Relaxed structures from a DFT study of these cases:
- trichloro(cyclopentadienyl)hafnium adsorbed on a full inhibitor layer of bis(dimethylamino)dimethylsilane (bound by SiMe2(NMe2)2 → SiC6H17N2* + ½ H2; 1.9 per nm²) on bare Ru(0001)
- the reaction HfCpCl3 → Hf(C5H5)Cl2* + Cl* (HfCpCl3 = trichloro(cyclopentadienyl)hafnium) at a full inhibitor layer of bis(dimethylamino)dimethylsilane (bound by SiMe2(NMe2)2 → SiC6H17N2* + ½ H2; 1.9 per nm²) on bare Ru(0001)
- the reaction HfCpCl3 → C5H4Cl3Hf* + H* (by C-H scission; HfCpCl3 = trichloro(cyclopentadienyl)hafnium) at a full inhibitor layer of bis(dimethylamino)dimethylsilane (bound by SiMe2(NMe2)2 → SiC6H17N2* + ½ H2; 1.9 per nm²) on bare Ru(0001)
- the reaction [C6H17N2Si]* + HfCpCl3 → Cl* + [C6H17N2Si]Hf(C5H5)Cl2* (HfCpCl3 = trichloro(cyclopentadienyl)hafnium) at a full inhibitor layer of bis(dimethylamino)dimethylsilane (bound by SiMe2(NMe2)2 → SiC6H17N2* + ½ H2; 1.9 per nm²) on bare Ru(0001)
- trichloro(cyclopentadienyl)hafnium adsorbed on a full inhibitor layer of bis(dimethylamino)dimethylsilane (bound by SiMe2(NMe2)2 → SiC6H17N2* + ½ H2; 1.9 per nm²), less one molecule per cell, on bare Ru(0001)
- the reaction HfCpCl3 → Hf(C5H5)Cl2* + Cl* (HfCpCl3 = trichloro(cyclopentadienyl)hafnium) at a full inhibitor layer of bis(dimethylamino)dimethylsilane (bound by SiMe2(NMe2)2 → SiC6H17N2* + ½ H2; 1.9 per nm²), less one molecule per cell, on bare Ru(0001)

They can include metastable forms and reference structures, such as a clean host or a free molecule. Learned potentials proposed many of the starting structures, and made any amorphous part.

A slab (C23Cl3H56HfN6Ru100Si3), relaxed in r2SCAN+rVV10 with the first 50 atoms held:
192
Lattice="13.485 0 0 -6.7425 11.6784 0 0 0 30" pbc="T T F"
Ru 0 1.557 6
Ru 2.697 1.557 6
Ru 5.394 1.557 6
Ru 8.091 1.557 6
Ru 10.788 1.557 6
Ru -1.349 3.893 6
Ru 1.348 3.893 6
Ru 4.045 3.893 6
Ru 6.742 3.893 6
Ru 9.439 3.893 6
Ru -2.697 6.229 6
Ru 0 6.229 6
Ru 2.697 6.229 6
Ru 5.394 6.229 6
Ru 8.091 6.229 6
Ru -4.046 8.564 6
Ru -1.349 8.564 6
Ru 1.348 8.564 6
Ru 4.045 8.564 6
Ru 6.742 8.564 6
Ru -5.394 10.9 6
Ru -2.697 10.9 6
Ru 0 10.9 6
Ru 2.697 10.9 6
Ru 5.394 10.9 6
Ru 1.348 0.779 8.126
Ru 4.045 0.779 8.126
Ru 6.742 0.779 8.126
Ru 9.439 0.779 8.126
Ru 12.136 0.779 8.126
Ru 0 3.114 8.126
Ru 2.697 3.114 8.126
Ru 5.394 3.114 8.126
Ru 8.091 3.114 8.126
Ru 10.788 3.114 8.126
Ru -1.349 5.45 8.126
Ru 1.348 5.45 8.126
Ru 4.045 5.45 8.126
Ru 6.742 5.45 8.126
Ru 9.439 5.45 8.126
Ru -2.697 7.786 8.126
Ru 0 7.786 8.126
Ru 2.697 7.786 8.126
Ru 5.394 7.786 8.126
Ru 8.091 7.786 8.126
Ru -4.046 10.121 8.126
Ru -1.349 10.121 8.126
Ru 1.348 10.121 8.126
Ru 4.045 10.121 8.126
Ru 6.742 10.121 8.126
Ru 5.397 1.549 10.248
Ru 8.093 1.559 10.243
Ru -1.358 3.889 10.207
Ru 1.355 3.894 10.23
Ru 4.067 3.894 10.246
Ru 9.435 3.893 10.245
Ru -2.705 6.223 10.244
Ru 2.705 6.224 10.241
Ru 5.403 6.224 10.234
Ru 1.336 8.569 10.239
Ru -5.402 10.903 10.248
Ru -2.7 10.903 10.249
Ru 10.792 1.544 10.263
Ru -0.008 1.552 10.256
Ru 2.695 1.556 10.254
Ru 6.737 3.894 10.265
Ru -0.017 6.24 10.263
Ru 8.089 6.219 10.259
Ru -4.045 8.547 10.254
Ru -1.351 8.554 10.254
Ru 4.055 8.582 10.268
Ru 6.743 8.575 10.257
Ru -0.006 10.899 10.261
Ru 2.713 10.899 10.26
Ru 5.396 10.906 10.264
Ru 1.354 0.775 12.291
Ru 4.033 0.775 12.279
Ru 6.77 0.772 12.269
Ru 9.436 0.827 12.292
Ru 0.002 3.142 12.262
Ru 2.71 3.118 12.274
Ru 8.141 3.099 12.279
Ru 4.006 5.419 12.3
Ru -1.372 5.454 12.312
Ru 1.337 5.473 12.257
Ru 9.42 5.471 12.292
Ru -0.007 7.754 12.307
Ru 2.671 7.767 12.28
Ru 5.436 7.771 12.29
Ru 8.084 7.766 12.292
Ru -4.061 10.095 12.304
Ru -1.375 10.123 12.31
Ru 1.338 10.146 12.317
Ru 6.757 10.104 12.311
Ru 12.159 0.786 12.417
Ru 5.416 3.028 12.367
Ru 10.801 3.125 12.351
Ru 6.728 5.447 12.383
Ru -2.719 7.83 12.384
Ru 3.992 10.118 12.486
H 5.417 9.368 13.367
H -0.208 3.558 14.029
C -1.373 3.758 13.955
C -2.767 9.206 14.076
C 2.77 9.488 14.089
H -1.844 9.861 14.243
H -3.616 9.972 14.191
H -1.412 4.813 14.327
C 3.467 4.843 14.29
H 2.869 3.902 14.366
H 0.941 0.198 14.546
C 2.625 8.072 14.512
H 4.496 0.846 14.645
N 5.398 2.742 14.646
H 5.209 7.176 14.606
H 3.426 7.35 14.567
C 1.527 10.104 14.599
H 0.923 1.974 14.688
H 7.513 2.659 14.741
N 6.472 5.468 14.654
N 12.492 1.042 14.752
H 8.272 4.349 14.805
H 2.852 5.562 14.841
H 1.377 11.163 14.753
H 6.694 1.108 14.86
H 3.341 2.173 14.862
H 6.931 7.514 14.86
C 0.455 1.055 15.046
H 9.455 1.791 15.021
C 1.29 7.845 15.018
H -5.398 9.844 14.982
C 4.339 1.829 15.121
Si 5.063 4.432 15.111
C 6.119 6.831 15.109
C 0.639 9.083 15.106
C 6.648 2.163 15.165
H -2.867 5.977 15.195
H 5.672 10.662 15.179
Si 11.743 2.594 15.345
C 7.76 5.156 15.322
H 8.389 6.045 15.258
H 4.126 11.487 15.294
H 0.91 6.898 15.374
H -1.249 6.574 15.536
C 5.191 11.583 15.503
H -0.325 9.252 15.578
H 0.453 4.421 15.715
Si -2.935 8.345 15.757
C 9.998 2.245 15.855
C -2.287 6.607 15.873
C -5.427 9.507 16.021
H 0.643 0.958 16.125
H 9.509 3.186 16.113
H -2.802 11.069 16.134
H 4.409 1.692 16.208
H 5.954 6.862 16.19
N -4.621 8.313 16.197
H 6.688 2.204 16.263
H 7.017 9.283 16.253
H 7.62 4.904 16.382
H 12.096 0.029 16.583
H 9.926 1.58 16.716
N -0.905 3.174 16.746
C 0.292 3.991 16.705
Hf 2.523 9.151 16.651
H -5.124 10.338 16.681
H -2.332 6.178 16.875
N -2.021 9.285 16.903
H 1.194 3.414 16.968
C 4.903 4.501 16.982
C -2.263 10.709 17.01
H -1.319 11.268 17.084
H 4.119 3.803 17.291
H 4.577 5.491 17.312
Cl 4.769 8.99 17.3
H 0.218 4.821 17.419
H 5.808 4.246 17.538
C 8.606 7.736 17.513
H 7.547 7.476 17.61
H 9.19 6.828 17.667
Cl 1.752 11.103 17.724
H -2.864 10.959 17.898
H -1.179 7.705 18.011
H 11.44 2.062 18.128
C -1.132 2.652 18.082
Cl 1.807 7.44 18.097
C -1.466 8.748 18.133
H -4.641 8.437 18.329
H -0.3 2.014 18.416
H -0.566 9.303 18.418
H -1.222 3.472 18.805
H -2.174 8.819 18.973

A slab (C18H51N6Ru100Si3), relaxed in r2SCAN+rVV10 with the first 50 atoms held:
178
Lattice="13.485 0 0 -6.7425 11.6784 0 0 0 25" pbc="T T F"
Ru 0 1.557 6
Ru 2.697 1.557 6
Ru 5.394 1.557 6
Ru 8.091 1.557 6
Ru 10.788 1.557 6
Ru -1.349 3.893 6
Ru 1.348 3.893 6
Ru 4.045 3.893 6
Ru 6.742 3.893 6
Ru 9.439 3.893 6
Ru -2.697 6.229 6
Ru 0 6.229 6
Ru 2.697 6.229 6
Ru 5.394 6.229 6
Ru 8.091 6.229 6
Ru -4.046 8.564 6
Ru -1.349 8.564 6
Ru 1.348 8.564 6
Ru 4.045 8.564 6
Ru 6.742 8.564 6
Ru -5.394 10.9 6
Ru -2.697 10.9 6
Ru 0 10.9 6
Ru 2.697 10.9 6
Ru 5.394 10.9 6
Ru 1.348 0.779 8.126
Ru 4.045 0.779 8.126
Ru 6.742 0.779 8.126
Ru 9.439 0.779 8.126
Ru 12.136 0.779 8.126
Ru 0 3.114 8.126
Ru 2.697 3.114 8.126
Ru 5.394 3.114 8.126
Ru 8.091 3.114 8.126
Ru 10.788 3.114 8.126
Ru -1.349 5.45 8.126
Ru 1.348 5.45 8.126
Ru 4.045 5.45 8.126
Ru 6.742 5.45 8.126
Ru 9.439 5.45 8.126
Ru -2.697 7.786 8.126
Ru 0 7.786 8.126
Ru 2.697 7.786 8.126
Ru 5.394 7.786 8.126
Ru 8.091 7.786 8.126
Ru -4.046 10.121 8.126
Ru -1.349 10.121 8.126
Ru 1.348 10.121 8.126
Ru 4.045 10.121 8.126
Ru 6.742 10.121 8.126
Ru 2.694 1.552 10.249
Ru -1.359 3.882 10.226
Ru 1.357 3.893 10.235
Ru 9.432 3.89 10.243
Ru -2.7 6.223 10.24
Ru 2.703 6.227 10.25
Ru 5.397 6.221 10.247
Ru -1.349 8.559 10.243
Ru 6.748 8.571 10.248
Ru -5.402 10.902 10.245
Ru -2.693 10.91 10.244
Ru -0.009 1.555 10.259
Ru 5.396 1.557 10.253
Ru 8.088 1.566 10.253
Ru 10.793 1.554 10.258
Ru 4.058 3.895 10.253
Ru 6.735 3.897 10.271
Ru -0.012 6.229 10.266
Ru 8.091 6.226 10.258
Ru -4.039 8.551 10.26
Ru 1.344 8.569 10.257
Ru 4.044 8.568 10.253
Ru 0.008 10.906 10.252
Ru 2.699 10.9 10.253
Ru 5.394 10.904 10.256
Ru 1.373 0.782 12.285
Ru 4.027 0.789 12.282
Ru 6.773 0.763 12.292
Ru 9.412 0.781 12.294
Ru 0.007 3.14 12.303
Ru 2.675 3.094 12.265
Ru 8.138 3.109 12.285
Ru -1.363 5.452 12.306
Ru 1.34 5.486 12.285
Ru 4.002 5.465 12.335
Ru 9.443 5.472 12.287
Ru 0.039 7.768 12.3
Ru 2.664 7.809 12.298
Ru 5.391 7.821 12.273
Ru 8.089 7.789 12.286
Ru -4.045 10.108 12.318
Ru -1.343 10.12 12.317
Ru 1.368 10.13 12.31
Ru 4.03 10.102 12.299
Ru 6.75 10.091 12.281
Ru 12.143 0.735 12.394
Ru 5.384 3.081 12.377
Ru 10.804 3.114 12.362
Ru 6.753 5.475 12.383
Ru -2.69 7.834 12.377
C -2.645 9.233 14.027
H -0.269 3.311 14.133
C -1.423 3.504 14.075
H -3.572 9.884 14.219
H -1.777 10.004 14.153
H -1.493 4.519 14.499
C 3.696 5.5 14.466
N 5.299 3.005 14.649
H 5.507 7.473 14.604
H -6.061 11.369 14.636
N 12.306 0.681 14.703
H 4.094 1.271 14.737
H 0.802 1.46 14.747
N 6.657 5.665 14.657
H 7.271 7.688 14.743
H 6.409 1.225 14.829
H 7.383 2.686 14.802
H 3.18 2.786 14.793
H 2.799 4.942 14.763
H 3.555 6.521 14.838
H 9.279 1.528 14.929
H 8.301 4.339 14.878
H 5.37 10.266 14.87
H 8.679 6.048 15.046
H 3.838 11.145 14.96
C 0.242 0.585 15.097
C 4.096 2.296 15.137
H -1.006 6.535 15.065
C 6.422 7.073 15.063
C 6.457 2.265 15.181
Si 5.197 4.731 15.159
Si 11.608 2.238 15.348
C 7.938 5.279 15.287
C 4.887 11.169 15.263
H -2.632 5.982 15.446
H 0.509 9.871 15.443
Si -2.419 8.424 15.736
C 9.832 1.917 15.789
C -1.837 6.659 15.765
H 0.416 8.16 15.872
H -4.414 10.467 15.904
H 0.277 4.061 15.968
H 9.368 2.857 16.098
H 0.35 0.509 16.189
H 4.092 2.236 16.235
H 6.329 7.162 16.156
C 0.206 9.167 16.238
H 6.466 2.262 16.28
H 7.67 9.48 16.335
H -1.376 11.411 16.298
H 7.846 5.211 16.38
H 4.957 11.155 16.361
H 9.725 1.205 16.61
N -3.941 8.52 16.554
N -1.195 9.306 16.605
C -4.77 9.706 16.599
N -1.078 2.688 16.824
H -1.495 6.376 16.764
C 0.138 3.477 16.878
H 1.034 2.85 17.023
C 5.209 4.707 17.046
H 0.844 9.353 17.112
C -1.49 10.642 17.08
H 4.29 4.239 17.408
H 5.21 5.727 17.44
H 6.051 4.179 17.499
H -2.51 10.698 17.464
H -3.69 6.695 17.569
H -4.779 10.155 17.605
H 0.095 4.181 17.718
H 8.192 7.422 17.726
C -4.219 7.641 17.674
H -0.813 10.908 17.902
H 11.257 1.429 18.061
C 12.181 2.005 18.083
H -0.481 1.314 18.33
H -3.929 8.092 18.637
H -1.377 2.726 18.907

A slab (C23Cl3H56HfN6Ru100Si3), relaxed in r2SCAN+rVV10 with the first 50 atoms held:
192
Lattice="13.485 0 0 -6.7425 11.6784 0 0 0 30" pbc="T T F"
Ru 0 1.557 6
Ru 2.697 1.557 6
Ru 5.394 1.557 6
Ru 8.091 1.557 6
Ru 10.788 1.557 6
Ru -1.349 3.893 6
Ru 1.348 3.893 6
Ru 4.045 3.893 6
Ru 6.742 3.893 6
Ru 9.439 3.893 6
Ru -2.697 6.229 6
Ru 0 6.229 6
Ru 2.697 6.229 6
Ru 5.394 6.229 6
Ru 8.091 6.229 6
Ru -4.046 8.564 6
Ru -1.349 8.564 6
Ru 1.348 8.564 6
Ru 4.045 8.564 6
Ru 6.742 8.564 6
Ru -5.394 10.9 6
Ru -2.697 10.9 6
Ru 0 10.9 6
Ru 2.697 10.9 6
Ru 5.394 10.9 6
Ru 1.348 0.779 8.126
Ru 4.045 0.779 8.126
Ru 6.742 0.779 8.126
Ru 9.439 0.779 8.126
Ru 12.136 0.779 8.126
Ru 0 3.114 8.126
Ru 2.697 3.114 8.126
Ru 5.394 3.114 8.126
Ru 8.091 3.114 8.126
Ru 10.788 3.114 8.126
Ru -1.349 5.45 8.126
Ru 1.348 5.45 8.126
Ru 4.045 5.45 8.126
Ru 6.742 5.45 8.126
Ru 9.439 5.45 8.126
Ru -2.697 7.786 8.126
Ru 0 7.786 8.126
Ru 2.697 7.786 8.126
Ru 5.394 7.786 8.126
Ru 8.091 7.786 8.126
Ru -4.046 10.121 8.126
Ru -1.349 10.121 8.126
Ru 1.348 10.121 8.126
Ru 4.045 10.121 8.126
Ru 6.742 10.121 8.126
Ru 8.085 1.56 10.248
Ru -1.349 3.882 10.248
Ru 9.446 3.884 10.249
Ru -2.694 6.225 10.247
Ru 2.72 6.214 10.231
Ru 5.397 6.219 10.237
Ru 8.088 6.228 10.242
Ru -1.345 8.585 10.229
Ru -5.402 10.909 10.245
Ru -0.008 10.897 10.245
Ru 2.69 10.902 10.236
Ru -0.006 1.562 10.278
Ru 2.691 1.555 10.252
Ru 5.388 1.551 10.257
Ru 10.799 1.559 10.25
Ru 1.342 3.888 10.273
Ru 4.044 3.897 10.253
Ru 6.739 3.89 10.253
Ru 0.013 6.228 10.258
Ru -4.051 8.566 10.257
Ru 1.356 8.564 10.262
Ru 4.045 8.563 10.257
Ru 6.75 8.57 10.264
Ru -2.692 10.904 10.252
Ru 5.398 10.901 10.256
Ru 1.383 0.8 12.292
Ru 4.046 0.79 12.299
Ru 6.738 0.769 12.307
Ru 9.409 0.75 12.262
Ru 2.704 3.071 12.296
Ru 5.38 3.102 12.303
Ru 8.056 3.117 12.286
Ru 10.717 3.107 12.326
Ru -1.343 5.444 12.275
Ru 6.708 5.435 12.279
Ru 1.385 5.466 12.297
Ru 9.411 5.462 12.289
Ru -2.656 7.809 12.271
Ru -0.007 7.813 12.314
Ru 2.722 7.784 12.327
Ru 5.416 7.812 12.287
Ru 8.076 7.756 12.328
Ru 1.387 10.136 12.286
Ru 4.029 10.097 12.281
Ru 6.731 10.094 12.291
Ru -4.081 10.153 12.315
Ru 12.121 0.743 12.364
Ru -0.015 3.133 12.396
Ru 4.059 5.467 12.404
Ru -1.343 10.123 12.382
C -1.334 8.73 14.025
C 2.948 6.163 14.119
H 1.908 5.7 14.222
H 2.72 7.288 14.235
H -2.179 7.978 14.196
H -0.387 8.092 14.216
H -4.251 10.625 14.28
C 10.247 3.024 14.435
H -1.641 5.071 14.399
Cl 8.944 6.491 14.474
H 7.444 0.323 14.632
N 12.031 0.663 14.636
H 6.199 7.101 14.637
H 4.115 10.591 14.646
H 0.649 0.416 14.738
H 9.384 2.391 14.683
N -0.322 3.407 14.685
H 5.45 4.095 14.694
H 10.015 4.018 14.828
H 0.06 5.494 14.763
H 4.551 8.579 14.847
H 6.458 10.607 14.811
H 9.927 0.385 14.868
H -3.978 8.929 14.886
C -0.745 4.795 14.989
H 5.775 0.661 15.099
H 4.569 2.62 15.073
H 1.716 3.775 15.069
C 4.124 11.575 15.13
Si 11.779 2.36 15.155
C -4.05 9.969 15.191
C 6.483 11.653 15.152
H 1.234 2.117 15.325
C 6.733 0.319 15.488
C 0.91 3.146 15.452
C 5.038 3.506 15.52
H 1.822 9.973 15.641
H 3.451 0.802 15.717
C 6.168 6.789 15.7
Si -1.395 9.592 15.715
H 6.457 5.746 15.779
H -4.957 10.076 15.795
Si 3.51 5.831 15.872
C 4.464 8.435 15.938
N -2.895 10.422 15.898
H -1.026 4.916 16.046
H 5.874 3.159 16.148
N -0.119 10.689 16.09
H 7.105 1.052 16.22
H 6.955 7.418 16.181
H 4.175 11.444 16.222
N 4.084 4.279 16.295
N 4.839 7.045 16.295
H 3.46 8.668 16.284
H 6.519 11.665 16.25
H 5.165 9.161 16.39
C 3.656 0.045 16.492
H 0.76 3.351 16.52
C 1.174 10.188 16.507
H 1.752 7.281 16.782
H -0.504 7.486 16.793
H -2.257 7.621 16.858
C 11.772 2.318 17.043
H 3.029 2.609 17.037
H 1.313 5.595 16.961
C -1.325 8.187 16.958
H 4.538 0.353 17.055
C 2.143 6.298 17.051
H 1.066 9.281 17.104
H 1.686 10.932 17.132
H 2.796 0.03 17.178
H 10.854 1.836 17.39
C 3.548 3.502 17.4
H -0.871 1.786 17.494
H -1.721 3.33 17.455
H 6.041 4.534 17.691
H 8.364 5.863 17.912
H 2.848 4.083 17.997
H -1.265 8.556 17.986
H 4.357 3.155 18.059
H 2.443 6.344 18.099
Cl 7.248 9.471 18.135
Hf 5.782 7.606 18.208
C 6.309 5.211 18.486
C 7.536 5.911 18.607
Cl 3.891 8.577 19.229
C 5.481 5.585 19.568
H 4.472 5.244 19.747
C 7.469 6.708 19.774
H 8.235 7.382 20.122
C 6.197 6.519 20.363
H 5.825 7.013 21.247

A slab (C23Cl3H56HfN6Ru100Si3), relaxed in r2SCAN+rVV10 with the first 50 atoms held:
192
Lattice="13.485 0 0 -6.7425 11.6784 0 0 0 30" pbc="T T F"
Ru 0 1.557 6
Ru 2.697 1.557 6
Ru 5.394 1.557 6
Ru 8.091 1.557 6
Ru 10.788 1.557 6
Ru -1.349 3.893 6
Ru 1.348 3.893 6
Ru 4.045 3.893 6
Ru 6.742 3.893 6
Ru 9.439 3.893 6
Ru -2.697 6.229 6
Ru 0 6.229 6
Ru 2.697 6.229 6
Ru 5.394 6.229 6
Ru 8.091 6.229 6
Ru -4.046 8.564 6
Ru -1.349 8.564 6
Ru 1.348 8.564 6
Ru 4.045 8.564 6
Ru 6.742 8.564 6
Ru -5.394 10.9 6
Ru -2.697 10.9 6
Ru 0 10.9 6
Ru 2.697 10.9 6
Ru 5.394 10.9 6
Ru 1.348 0.779 8.126
Ru 4.045 0.779 8.126
Ru 6.742 0.779 8.126
Ru 9.439 0.779 8.126
Ru 12.136 0.779 8.126
Ru 0 3.114 8.126
Ru 2.697 3.114 8.126
Ru 5.394 3.114 8.126
Ru 8.091 3.114 8.126
Ru 10.788 3.114 8.126
Ru -1.349 5.45 8.126
Ru 1.348 5.45 8.126
Ru 4.045 5.45 8.126
Ru 6.742 5.45 8.126
Ru 9.439 5.45 8.126
Ru -2.697 7.786 8.126
Ru 0 7.786 8.126
Ru 2.697 7.786 8.126
Ru 5.394 7.786 8.126
Ru 8.091 7.786 8.126
Ru -4.046 10.121 8.126
Ru -1.349 10.121 8.126
Ru 1.348 10.121 8.126
Ru 4.045 10.121 8.126
Ru 6.742 10.121 8.126
Ru 8.088 1.552 10.247
Ru 4.045 3.894 10.245
Ru 6.74 3.893 10.246
Ru -2.687 6.227 10.25
Ru 2.719 6.221 10.247
Ru 5.398 6.218 10.23
Ru 8.082 6.225 10.241
Ru -5.396 10.904 10.243
Ru -2.705 10.901 10.233
Ru 2.697 10.903 10.247
Ru 5.392 1.548 10.254
Ru -0.004 1.563 10.269
Ru 2.691 1.563 10.252
Ru 10.799 1.559 10.257
Ru -1.351 3.883 10.256
Ru 1.349 3.889 10.265
Ru 9.445 3.882 10.251
Ru 0.004 6.229 10.256
Ru -4.042 8.577 10.251
Ru -1.354 8.579 10.271
Ru 1.357 8.56 10.258
Ru 4.041 8.572 10.259
Ru 6.746 8.572 10.256
Ru -0.016 10.901 10.258
Ru 5.398 10.902 10.256
Ru 1.387 0.782 12.285
Ru 4.045 0.786 12.307
Ru 6.742 0.825 12.306
Ru 9.407 0.766 12.272
Ru 2.711 3.087 12.291
Ru 5.39 3.098 12.292
Ru 8.05 3.116 12.292
Ru 10.729 3.105 12.34
Ru 6.715 5.424 12.274
Ru 9.41 5.448 12.284
Ru -1.334 5.457 12.284
Ru 1.37 5.462 12.279
Ru -2.718 7.774 12.312
Ru -0.014 7.8 12.315
Ru 2.737 7.77 12.322
Ru 5.418 7.808 12.278
Ru 8.087 7.783 12.303
Ru 1.336 10.137 12.327
Ru 4.05 10.105 12.284
Ru 6.751 10.102 12.284
Ru -4.053 10.156 12.302
Ru 12.151 0.742 12.366
Ru 0.004 3.138 12.392
Ru 4.05 5.476 12.394
Ru -1.309 10.118 12.391
C -0.112 9.414 14.038
C 3.159 6.212 14.246
H 0.035 8.28 14.205
H 0.94 9.83 14.238
Cl 9.405 6.911 14.282
H 2.982 7.35 14.286
H 2.129 5.798 14.376
C 10.382 3.034 14.471
H -1.482 5.068 14.5
N 12.146 0.641 14.629
H 5.517 8.092 14.556
H -4.194 10.14 14.599
H 3.778 0.717 14.703
H 9.508 2.427 14.745
N -0.185 3.378 14.688
H 4.279 10.537 14.666
H 10.048 0.333 14.762
H 0.767 0.373 14.761
H 4.672 3.47 14.824
H 5.999 4.618 14.806
H 0.227 5.458 14.789
H 6.563 10.576 14.818
H 10.195 4.036 14.868
H 1.848 3.782 15.016
C -0.573 4.763 15.046
H 6.413 6.661 15.067
C 4.235 11.55 15.096
H 1.156 11.668 15.117
H 1.433 2.091 15.176
Si 11.911 2.339 15.168
C 6.589 11.621 15.158
C 1.08 3.096 15.391
C 5.966 7.589 15.44
C 5.43 3.954 15.458
C -3.799 10.023 15.641
C 4.161 0.39 15.697
H -1.829 7.449 15.724
Si -1.009 9.785 15.678
H 5.141 0.849 15.827
H 6.095 3.181 15.842
H 8.099 4.586 15.821
H 6.749 8.247 15.825
H -3.764 8.956 15.849
N -2.513 10.636 15.811
Si 3.747 6.072 16.003
H -0.791 4.861 16.12
H 3.602 8.939 16.119
C 7.692 0.08 16.186
H 4.232 11.464 16.192
H 7.227 1.072 16.333
H -4.537 10.488 16.309
H 6.607 11.633 16.257
C -1.337 8.108 16.445
H 3.471 0.794 16.455
H 0.969 3.228 16.476
N 4.943 7.33 16.486
N 4.781 4.694 16.572
H 8.645 0.097 16.731
H 3.385 3.103 16.73
H -0.391 7.639 16.729
N 0.108 10.685 16.66
C 8.106 4.747 16.891
H 1.769 7.168 16.897
C 4.303 8.603 16.89
H 1.611 5.425 17.048
H 5.072 9.359 17.03
C 11.914 2.288 17.055
H 9.28 6.625 17.087
C 2.309 6.256 17.166
H -1.968 8.171 17.334
H 11.015 1.772 17.403
C 4.05 3.681 17.377
H -0.709 1.793 17.509
H -1.625 3.3 17.464
C 8.752 5.811 17.561
H 6.957 3.01 17.705
H 4.766 2.987 17.822
H 3.773 8.47 17.832
C 7.505 3.922 17.881
Hf 6.315 6.115 17.885
C -0.263 10.886 18.048
H 5.897 0.134 18.194
H 3.481 4.147 18.175
H 2.593 6.322 18.217
H -0.869 10.057 18.414
Cl 7.021 8.335 18.52
H 0.632 10.958 18.677
C 8.549 5.644 18.955
C 7.794 4.471 19.15
H 8.881 6.322 19.724
Cl 4.908 5.819 19.753
H 7.45 4.088 20.097
